Relaxed structures: Fm-3m Al(111) on Pnma Pd3B(010)

4 cells of Al(111) on 1 of Pd3B(010), with [1-21] along [001]; the film is strained by −0.4% and −2.7% in the plane and +1.5% along its normal. The learned potential PET-MAD placed the film on the substrate, for up to three pairs of terminations. DFT then relaxed up to 6 Å on each side of the interface, with the rest of the substrate held and the rest of the film rigid, and the same atoms of each slab alone.

The interface (Al24B8Pd24), relaxed in r2SCAN+rVV10:
56
Lattice="4.8517 0 0 0 5.4737 0 0 0 40.96" pbc="T T F"
Pd 0.831 1.691 6.697
Pd 1.579 4.426 6.698
Pd 3.222 2.488 7.926
Pd 4.047 5.225 7.93
B 2.094 0.587 8.001
B 0.325 3.324 8.006
Pd 0.865 1.747 9.371
Pd 1.558 4.485 9.372
Pd 3.289 0.953 10.401
Pd 3.986 3.689 10.401
Pd 0.762 0.208 11.77
B 4.537 2.125 11.77
Pd 1.664 2.945 11.77
B 2.741 4.862 11.77
Pd 3.272 0.985 13.13
Pd 4.005 3.722 13.13
Pd 0.847 1.752 14.214
Pd 1.579 4.489 14.214
B 2.111 0.612 15.574
Pd 3.188 2.529 15.574
B 0.315 3.348 15.574
Pd 4.09 5.266 15.574
Pd 0.832 1.766 16.934
Pd 1.596 4.503 16.937
Pd 3.246 0.991 18.008
Pd 4.031 3.726 18.01
B 2.643 4.816 19.126
B 4.614 2.084 19.155
Pd 0.71 0.169 19.427
Pd 1.704 2.9 19.436
Pd 3.177 0.842 20.823
Pd 4.086 3.598 20.817
Al 0.809 1.666 21.567
Al 1.624 4.401 21.571
Al 3.224 2.366 22.822
Al 4.128 5.126 22.859
Al 0.95 2.313 24.383
Al 1.018 5.053 24.931
Al 3.373 0.99 25.108
Al 3.418 3.713 25.097
Al 0.168 0.987 27.371
Al 2.594 2.356 27.371
Al 0.168 3.724 27.371
Al 2.594 5.093 27.371
Al 1.785 0.987 29.701
Al 4.211 2.356 29.701
Al 1.785 3.724 29.701
Al 4.211 5.093 29.701
Al 3.39 0.982 32.024
Al 0.965 2.351 32.024
Al 3.39 3.719 32.024
Al 0.965 5.087 32.024
Al 0.145 0.975 34.365
Al 2.57 2.344 34.365
Al 0.145 3.712 34.365
Al 2.57 5.081 34.365

The strained slab of Fm-3m Al(111) alone (Al24), relaxed in r2SCAN+rVV10:
24
Lattice="4.8517 0 0 0 5.4737 0 0 0 25.6" pbc="T T F"
Al 1.784 0.949 6.97
Al 4.21 2.317 6.97
Al 1.784 3.686 6.97
Al 4.21 5.054 6.97
Al 3.395 0.947 9.312
Al 0.969 2.316 9.312
Al 3.395 3.684 9.312
Al 0.969 5.052 9.312
Al 0.141 0.949 11.635
Al 2.567 2.318 11.635
Al 0.141 3.686 11.635
Al 2.567 5.055 11.635
Al 1.758 0.949 13.965
Al 4.184 2.318 13.965
Al 1.758 3.686 13.965
Al 4.184 5.055 13.965
Al 3.364 0.944 16.289
Al 0.938 2.312 16.289
Al 3.364 3.681 16.289
Al 0.938 5.049 16.289
Al 0.118 0.937 18.63
Al 2.544 2.306 18.63
Al 0.118 3.674 18.63
Al 2.544 5.043 18.63
